Relaxed surfaces of Ba2PdZn (R3m)

Miller indices refer to the conventional cell with roughly a = 4.6 Å, c = 25.1 Å. A slab's termination, or an adsorbate's site, needn't be the most stable one. Unless it was free, the lattice is the bulk crystal's, which may come from another functional.

A (0001) slab (Ba2PdZn), relaxed in RPBE:
4
Lattice="4.5255 0 0 -2.2628 3.9192 0 0 0 20.1567" pbc="T T F"
Ba 0 0 7.869
Pd 2.263 1.306 10.071
Zn 0 2.613 10.078
Ba 0 0 12.284
